Relaxed structures from a DFT study of the Mo vacancy at the ⟨100⟩ edge dislocation in Mo (Im-3m)

They can include metastable forms and reference structures, such as a clean host or a free molecule. Learned potentials proposed many of the starting structures, and made any amorphous part.

The defect in the dipole's cell (Mo587), relaxed in PBEsol with the first 380 atoms held:
587
Lattice="33.1361 0 0 0.0801 30.9729 2.2131 0 0 8.8525" pbc="T T T"
Mo 2.434 0.115 2.214
Mo 15.677 0.063 2.215
Mo 5.752 0.269 2.214
Mo 12.323 0.321 2.215
Mo 9.05 0.395 2.215
Mo 23.997 1.814 2.214
Mo 20.755 1.873 2.214
Mo 27.247 1.895 2.215
Mo 30.522 2.029 2.214
Mo 17.471 2.063 2.214
Mo 0.67 2.172 2.214
Mo 3.99 2.324 2.214
Mo 14.122 2.3 2.215
Mo 7.349 2.524 2.214
Mo 10.694 2.629 2.215
Mo 22.416 4.029 2.215
Mo 25.617 4.036 2.215
Mo 19.206 4.133 2.215
Mo 28.83 4.128 2.214
Mo 15.973 4.303 2.215
Mo 32.056 4.253 2.214
Mo 2.166 4.386 2.214
Mo 5.458 4.538 2.214
Mo 12.685 4.525 2.216
Mo 8.857 4.796 2.215
Mo 24.039 6.228 2.215
Mo 20.884 6.273 2.215
Mo 27.196 6.273 2.215
Mo 17.724 6.394 2.215
Mo 30.359 6.372 2.214
Mo 0.39 6.494 2.215
Mo 3.573 6.622 2.215
Mo 11.289 6.626 2.218
Mo 14.548 6.554 2.215
Mo 6.757 6.777 2.215
Mo 19.416 8.543 2.215
Mo 22.511 8.459 2.215
Mo 25.614 8.457 2.215
Mo 28.721 8.528 2.214
Mo 31.82 8.642 2.214
Mo 16.344 8.687 2.215
Mo 1.76 8.773 2.214
Mo 13.34 8.846 2.216
Mo 4.787 8.926 2.214
Mo 7.712 9.121 2.216
Mo 10.466 9.086 2.216
Mo 21.018 10.728 2.215
Mo 24.078 10.677 2.214
Mo 27.144 10.715 2.214
Mo 30.202 10.817 2.214
Mo 17.98 10.856 2.215
Mo 0.104 10.951 2.214
Mo 14.979 11.032 2.215
Mo 3.113 11.105 2.214
Mo 12.019 11.245 2.215
Mo 6.087 11.284 2.215
Mo 9.059 11.44 2.216
Mo 31.664 13.139 2.214
Mo 16.539 13.212 2.215
Mo 1.531 13.295 2.214
Mo 13.554 13.409 2.215
Mo 4.524 13.46 2.214
Mo 7.526 13.598 2.215
Mo 10.556 13.59 2.215
Mo 33.128 15.487 2.214
Mo 2.993 15.645 2.214
Mo 6.005 15.781 2.215
Mo 9.036 15.83 2.215
Mo 12.066 15.757 2.214
Mo 1.456 17.835 2.215
Mo 13.58 17.935 2.214
Mo 4.477 17.969 2.215
Mo 10.555 18.044 2.214
Mo 7.514 18.054 2.215
Mo 2.918 20.157 2.215
Mo 12.102 20.246 2.214
Mo 5.977 20.26 2.215
Mo 9.043 20.297 2.214
Mo 4.4 22.446 2.214
Mo 7.506 22.517 2.214
Mo 10.61 22.515 2.213
Mo 2.761 24.602 2.214
Mo 5.925 24.702 2.214
Mo 9.081 24.747 2.214
Mo 12.236 24.702 2.214
Mo 1.064 26.721 2.214
Mo 4.29 26.847 2.214
Mo 13.915 26.841 2.214
Mo 7.504 26.938 2.214
Mo 10.705 26.945 2.214
Mo 32.45 28.802 2.214
Mo 2.599 28.945 2.214
Mo 15.65 28.911 2.214
Mo 5.874 29.08 2.214
Mo 12.366 29.101 2.214
Mo 9.124 29.161 2.214
Mo 17.444 30.911 2.214
Mo 30.687 30.859 2.214
Mo 0.778 0.038 4.427
Mo 4.091 0.192 4.427
Mo 13.983 0.196 4.428
Mo 7.407 0.346 4.428
Mo 10.68 0.395 4.428
Mo 22.375 1.824 4.427
Mo 25.617 1.842 4.427
Mo 19.115 1.961 4.427
Mo 28.881 1.958 4.428
Mo 32.161 2.1 4.427
Mo 2.322 2.247 4.427
Mo 15.801 2.174 4.428
Mo 5.661 2.414 4.427
Mo 12.339 2.514 4.428
Mo 9 2.595 4.428
Mo 24.013 4.018 4.428
Mo 20.811 4.069 4.428
Mo 27.222 4.077 4.428
Mo 17.583 4.215 4.428
Mo 30.44 4.188 4.428
Mo 0.538 4.319 4.428
Mo 14.342 4.405 4.428
Mo 3.791 4.456 4.427
Mo 7.144 4.661 4.428
Mo 10.455 4.899 4.429
Mo 22.459 6.238 4.428
Mo 25.615 6.241 4.428
Mo 19.301 6.326 4.428
Mo 28.774 6.317 4.427
Mo 31.938 6.432 4.428
Mo 16.128 6.475 4.428
Mo 1.97 6.557 4.427
Mo 12.932 6.615 4.43
Mo 5.148 6.69 4.428
Mo 8.415 6.878 4.427
Mo 24.06 8.447 4.428
Mo 20.96 8.493 4.428
Mo 27.167 8.486 4.428
Mo 17.872 8.609 4.428
Mo 30.271 8.582 4.427
Mo 0.225 8.705 4.427
Mo 3.281 8.844 4.428
Mo 14.824 8.769 4.429
Mo 11.86 8.926 4.429
Mo 6.259 9.002 4.428
Mo 9.098 9.301 4.43
Mo 22.546 10.692 4.428
Mo 25.611 10.685 4.427
Mo 19.496 10.786 4.428
Mo 28.675 10.76 4.427
Mo 16.474 10.94 4.428
Mo 31.725 10.88 4.427
Mo 1.613 11.026 4.427
Mo 13.495 11.123 4.428
Mo 4.602 11.191 4.428
Mo 7.555 11.398 4.428
Mo 10.557 11.389 4.429
Mo 0.031 13.216 4.427
Mo 15.046 13.31 4.428
Mo 3.028 13.378 4.427
Mo 6.022 13.54 4.428
Mo 12.062 13.508 4.428
Mo 9.043 13.622 4.428
Mo 1.492 15.567 4.427
Mo 4.498 15.715 4.428
Mo 13.567 15.676 4.427
Mo 7.518 15.821 4.428
Mo 10.553 15.811 4.428
Mo 2.965 17.906 4.428
Mo 5.994 18.022 4.428
Mo 12.071 18.002 4.427
Mo 9.035 18.062 4.428
Mo 4.446 20.214 4.428
Mo 7.51 20.289 4.427
Mo 10.575 20.283 4.427
Mo 2.85 22.392 4.428
Mo 5.954 22.488 4.427
Mo 9.06 22.527 4.427
Mo 12.161 22.481 4.427
Mo 4.346 24.657 4.427
Mo 7.506 24.734 4.427
Mo 10.661 24.736 4.427
Mo 2.68 26.786 4.427
Mo 5.898 26.898 4.427
Mo 12.31 26.905 4.427
Mo 9.107 26.956 4.427
Mo 0.96 28.874 4.427
Mo 4.24 29.016 4.427
Mo 14.005 29.014 4.428
Mo 7.503 29.132 4.427
Mo 10.745 29.151 4.428
Mo 32.342 30.936 4.427
Mo 2.434 0.115 6.641
Mo 15.677 0.063 6.641
Mo 5.753 0.269 6.64
Mo 12.323 0.321 6.641
Mo 9.05 0.395 6.641
Mo 23.997 1.814 6.641
Mo 20.755 1.873 6.64
Mo 27.247 1.895 6.641
Mo 30.522 2.029 6.641
Mo 17.471 2.063 6.641
Mo 0.67 2.172 6.641
Mo 3.99 2.324 6.64
Mo 14.122 2.3 6.641
Mo 7.349 2.524 6.641
Mo 10.694 2.629 6.641
Mo 22.416 4.029 6.641
Mo 25.617 4.036 6.641
Mo 19.206 4.133 6.641
Mo 28.83 4.128 6.641
Mo 15.973 4.303 6.641
Mo 32.056 4.253 6.641
Mo 2.166 4.386 6.641
Mo 5.458 4.538 6.64
Mo 12.685 4.525 6.642
Mo 8.857 4.797 6.641
Mo 24.039 6.228 6.641
Mo 20.884 6.273 6.641
Mo 27.196 6.273 6.641
Mo 17.724 6.394 6.641
Mo 30.359 6.372 6.64
Mo 0.39 6.494 6.641
Mo 3.573 6.622 6.641
Mo 11.289 6.626 6.643
Mo 14.548 6.554 6.642
Mo 6.757 6.777 6.641
Mo 19.416 8.543 6.641
Mo 22.511 8.459 6.641
Mo 25.614 8.457 6.641
Mo 28.721 8.528 6.641
Mo 31.82 8.642 6.64
Mo 16.344 8.687 6.642
Mo 1.76 8.773 6.64
Mo 13.34 8.846 6.643
Mo 4.787 8.926 6.641
Mo 7.712 9.121 6.642
Mo 10.466 9.086 6.643
Mo 21.018 10.728 6.641
Mo 24.078 10.677 6.641
Mo 27.144 10.715 6.64
Mo 30.202 10.817 6.64
Mo 17.98 10.856 6.641
Mo 0.104 10.951 6.64
Mo 14.979 11.032 6.641
Mo 3.113 11.105 6.64
Mo 12.019 11.245 6.641
Mo 6.087 11.284 6.641
Mo 9.059 11.44 6.642
Mo 31.664 13.139 6.64
Mo 16.539 13.212 6.641
Mo 1.531 13.295 6.64
Mo 13.554 13.409 6.641
Mo 4.524 13.46 6.64
Mo 7.526 13.598 6.641
Mo 10.556 13.59 6.641
Mo 33.128 15.487 6.64
Mo 2.993 15.645 6.641
Mo 6.005 15.781 6.641
Mo 9.036 15.83 6.641
Mo 12.066 15.757 6.641
Mo 1.456 17.835 6.641
Mo 13.58 17.935 6.64
Mo 4.477 17.969 6.641
Mo 10.555 18.044 6.64
Mo 7.514 18.054 6.641
Mo 2.918 20.157 6.641
Mo 12.102 20.246 6.64
Mo 5.977 20.26 6.641
Mo 9.043 20.297 6.64
Mo 4.4 22.446 6.641
Mo 7.506 22.517 6.64
Mo 10.61 22.515 6.64
Mo 2.761 24.602 6.641
Mo 5.925 24.702 6.64
Mo 9.081 24.747 6.64
Mo 12.236 24.702 6.64
Mo 1.064 26.721 6.64
Mo 4.29 26.847 6.64
Mo 13.915 26.841 6.64
Mo 7.504 26.938 6.64
Mo 10.705 26.945 6.64
Mo 32.45 28.802 6.641
Mo 2.599 28.945 6.64
Mo 15.65 28.911 6.64
Mo 5.874 29.08 6.64
Mo 12.366 29.101 6.641
Mo 9.124 29.161 6.64
Mo 17.444 30.911 6.64
Mo 30.687 30.859 6.641
Mo 0.778 0.038 8.854
Mo 4.091 0.192 8.854
Mo 13.983 0.196 8.854
Mo 7.407 0.346 8.854
Mo 10.68 0.395 8.855
Mo 22.375 1.824 8.854
Mo 25.617 1.842 8.854
Mo 19.115 1.961 8.854
Mo 28.881 1.958 8.855
Mo 32.161 2.1 8.854
Mo 2.322 2.247 8.854
Mo 15.801 2.174 8.855
Mo 5.661 2.414 8.854
Mo 12.339 2.514 8.855
Mo 9 2.595 8.855
Mo 24.013 4.018 8.855
Mo 20.811 4.069 8.854
Mo 27.222 4.077 8.854
Mo 17.583 4.215 8.854
Mo 30.44 4.188 8.854
Mo 0.538 4.319 8.854
Mo 14.341 4.405 8.855
Mo 3.791 4.456 8.854
Mo 7.144 4.661 8.855
Mo 10.456 4.897 8.856
Mo 22.459 6.238 8.855
Mo 25.615 6.241 8.855
Mo 19.301 6.326 8.855
Mo 28.774 6.317 8.854
Mo 31.938 6.432 8.855
Mo 16.128 6.475 8.855
Mo 1.97 6.557 8.854
Mo 12.932 6.615 8.857
Mo 5.148 6.69 8.855
Mo 8.415 6.878 8.854
Mo 24.06 8.447 8.855
Mo 20.96 8.493 8.855
Mo 27.167 8.486 8.854
Mo 17.872 8.609 8.855
Mo 30.271 8.582 8.854
Mo 0.225 8.705 8.854
Mo 3.281 8.844 8.854
Mo 14.824 8.769 8.856
Mo 11.86 8.926 8.856
Mo 6.259 9.002 8.855
Mo 9.098 9.301 8.856
Mo 22.546 10.692 8.854
Mo 25.611 10.685 8.854
Mo 19.496 10.786 8.855
Mo 28.675 10.76 8.854
Mo 16.474 10.94 8.855
Mo 31.725 10.88 8.854
Mo 1.613 11.026 8.854
Mo 13.495 11.123 8.855
Mo 4.602 11.192 8.854
Mo 7.555 11.398 8.854
Mo 10.557 11.389 8.855
Mo 0.031 13.216 8.854
Mo 15.046 13.31 8.855
Mo 3.028 13.378 8.854
Mo 6.022 13.54 8.855
Mo 12.062 13.508 8.855
Mo 9.043 13.622 8.855
Mo 1.492 15.567 8.854
Mo 4.498 15.715 8.855
Mo 13.567 15.676 8.854
Mo 7.518 15.821 8.855
Mo 10.553 15.811 8.854
Mo 2.965 17.906 8.854
Mo 5.994 18.022 8.855
Mo 12.071 18.002 8.854
Mo 9.035 18.062 8.854
Mo 4.446 20.214 8.854
Mo 7.51 20.289 8.854
Mo 10.575 20.283 8.854
Mo 2.85 22.392 8.854
Mo 5.954 22.488 8.854
Mo 9.06 22.527 8.854
Mo 12.161 22.481 8.854
Mo 4.346 24.657 8.854
Mo 7.506 24.734 8.854
Mo 10.661 24.736 8.853
Mo 2.68 26.786 8.854
Mo 5.898 26.898 8.854
Mo 12.31 26.905 8.854
Mo 9.107 26.956 8.854
Mo 0.96 28.874 8.854
Mo 4.24 29.016 8.854
Mo 14.005 29.014 8.854
Mo 7.503 29.132 8.854
Mo 10.745 29.151 8.854
Mo 32.342 30.936 8.854
Mo 22.802 21.974 2.1
Mo 22.564 12.937 2.213
Mo 25.606 12.924 2.212
Mo 19.541 13.049 2.215
Mo 28.643 13.006 2.215
Mo 24.083 15.149 2.213
Mo 21.057 15.237 2.209
Mo 27.115 15.198 2.209
Mo 30.127 15.333 2.214
Mo 18.06 15.407 2.213
Mo 15.07 15.589 2.214
Mo 22.571 17.406 2.209
Mo 25.592 17.374 2.214
Mo 28.588 17.521 2.212
Mo 19.588 17.597 2.211
Mo 31.584 17.683 2.214
Mo 16.596 17.776 2.213
Mo 24.071 19.541 2.202
Mo 27.023 19.688 2.212
Mo 21.149 19.785 2.203
Mo 29.992 19.875 2.213
Mo 18.18 19.962 2.211
Mo 33.007 20.027 2.215
Mo 15.159 20.123 2.214
Mo 25.354 21.826 2.153
Mo 28.282 22.049 2.205
Mo 19.878 22.148 2.204
Mo 31.334 22.202 2.212
Mo 1.291 22.333 2.214
Mo 16.818 22.289 2.211
Mo 13.719 22.428 2.213
Mo 26.3 24.167 2.207
Mo 29.518 24.344 2.213
Mo 18.589 24.42 2.218
Mo 21.851 24.371 2.182
Mo 32.717 24.478 2.214
Mo 15.406 24.573 2.213
Mo 24.281 26.133 2.194
Mo 27.63 26.406 2.21
Mo 20.422 26.465 2.212
Mo 30.94 26.581 2.212
Mo 17.146 26.667 2.213
Mo 22.431 28.326 2.206
Mo 25.77 28.431 2.204
Mo 29.116 28.637 2.213
Mo 18.99 28.677 2.213
Mo 24.072 30.569 2.214
Mo 20.8 30.65 2.213
Mo 27.365 30.696 2.213
Mo 24.084 12.915 4.427
Mo 21.049 12.982 4.427
Mo 27.126 12.955 4.427
Mo 18.037 13.127 4.428
Mo 30.156 13.068 4.427
Mo 22.566 15.174 4.427
Mo 25.602 15.155 4.427
Mo 19.557 15.316 4.427
Mo 28.622 15.262 4.427
Mo 31.627 15.409 4.428
Mo 16.565 15.497 4.427
Mo 24.08 17.356 4.427
Mo 27.099 17.43 4.427
Mo 21.069 17.485 4.426
Mo 30.088 17.602 4.428
Mo 18.093 17.687 4.427
Mo 33.086 17.761 4.428
Mo 15.094 17.863 4.427
Mo 22.576 19.594 4.426
Mo 25.565 19.566 4.428
Mo 28.504 19.789 4.428
Mo 19.669 19.887 4.426
Mo 16.673 20.043 4.427
Mo 31.496 19.953 4.428
Mo 1.391 20.095 4.428
Mo 13.635 20.19 4.427
Mo 24.025 21.646 4.425
Mo 26.82 21.969 4.428
Mo 21.345 22.097 4.425
Mo 29.806 22.129 4.428
Mo 18.35 22.211 4.426
Mo 32.878 22.27 4.428
Mo 15.273 22.363 4.426
Mo 24.669 24.09 4.428
Mo 27.932 24.269 4.427
Mo 20.197 24.374 4.425
Mo 31.124 24.413 4.428
Mo 1.173 24.541 4.427
Mo 17.004 24.495 4.427
Mo 13.824 24.643 4.427
Mo 22.677 26.047 4.426
Mo 25.97 26.3 4.428
Mo 29.306 26.505 4.428
Mo 18.771 26.574 4.426
Mo 32.572 26.651 4.427
Mo 15.538 26.755 4.427
Mo 24.123 28.357 4.427
Mo 20.784 28.457 4.427
Mo 27.453 28.545 4.428
Mo 30.789 28.72 4.428
Mo 17.315 28.8 4.427
Mo 22.444 30.568 4.427
Mo 25.714 30.618 4.427
Mo 19.14 30.777 4.427
Mo 29.026 30.775 4.428
Mo 22.564 12.937 6.642
Mo 25.606 12.924 6.642
Mo 19.541 13.049 6.641
Mo 28.643 13.006 6.639
Mo 24.083 15.149 6.641
Mo 21.057 15.238 6.645
Mo 27.115 15.198 6.645
Mo 30.127 15.333 6.641
Mo 18.06 15.407 6.641
Mo 15.07 15.589 6.64
Mo 22.571 17.407 6.645
Mo 25.592 17.374 6.64
Mo 28.588 17.521 6.644
Mo 19.587 17.597 6.642
Mo 31.584 17.683 6.641
Mo 16.596 17.776 6.641
Mo 27.023 19.688 6.642
Mo 21.149 19.784 6.649
Mo 29.992 19.875 6.643
Mo 18.18 19.962 6.641
Mo 33.008 20.026 6.642
Mo 15.159 20.123 6.64
Mo 28.281 22.049 6.65
Mo 19.878 22.148 6.646
Mo 31.334 22.202 6.644
Mo 1.291 22.333 6.641
Mo 16.818 22.289 6.641
Mo 13.719 22.428 6.641
Mo 26.301 24.167 6.649
Mo 29.518 24.344 6.642
Mo 18.589 24.42 6.634
Mo 32.716 24.478 6.64
Mo 15.406 24.573 6.64
Mo 27.631 26.406 6.645
Mo 20.421 26.465 6.639
Mo 30.94 26.581 6.644
Mo 17.146 26.667 6.641
Mo 22.431 28.325 6.648
Mo 29.117 28.637 6.643
Mo 18.99 28.677 6.641
Mo 24.073 30.569 6.641
Mo 20.801 30.65 6.64
Mo 27.365 30.696 6.643
Mo 24.071 19.541 6.651
Mo 25.353 21.828 6.702
Mo 22.8 21.971 6.746
Mo 21.851 24.371 6.666
Mo 24.282 26.133 6.661
Mo 25.771 28.431 6.651
Mo 24.084 12.918 8.853
Mo 21.049 12.982 8.854
Mo 27.127 12.954 8.853
Mo 18.038 13.129 8.854
Mo 30.156 13.07 8.853
Mo 22.568 15.18 8.853
Mo 25.601 15.161 8.853
Mo 19.56 15.319 8.854
Mo 28.622 15.26 8.853
Mo 31.629 15.409 8.854
Mo 16.564 15.497 8.854
Mo 24.078 17.368 8.853
Mo 21.089 17.521 8.853
Mo 27.082 17.454 8.853
Mo 30.081 17.6 8.854
Mo 18.098 17.685 8.853
Mo 33.083 17.762 8.854
Mo 15.097 17.864 8.853
Mo 25.523 19.632 8.853
Mo 22.63 19.721 8.853
Mo 28.496 19.788 8.854
Mo 19.678 19.885 8.852
Mo 16.679 20.045 8.853
Mo 31.491 19.954 8.854
Mo 1.39 20.095 8.854
Mo 13.637 20.189 8.853
Mo 26.732 21.964 8.854
Mo 21.444 22.127 8.851
Mo 29.787 22.125 8.854
Mo 18.372 22.214 8.852
Mo 32.876 22.27 8.854
Mo 15.275 22.362 8.853
Mo 24.312 23.784 8.856
Mo 27.925 24.263 8.854
Mo 20.177 24.374 8.851
Mo 31.122 24.41 8.854
Mo 1.173 24.541 8.853
Mo 16.997 24.494 8.853
Mo 13.823 24.643 8.853
Mo 22.695 25.967 8.853
Mo 25.896 26.225 8.854
Mo 29.293 26.501 8.854
Mo 18.77 26.57 8.853
Mo 32.569 26.651 8.853
Mo 15.539 26.755 8.853
Mo 24.125 28.362 8.853
Mo 20.78 28.462 8.853
Mo 27.435 28.53 8.854
Mo 30.787 28.721 8.854
Mo 17.312 28.802 8.853
Mo 22.445 30.568 8.853
Mo 25.714 30.62 8.854
Mo 19.138 30.778 8.853
Mo 29.024 30.774 8.854
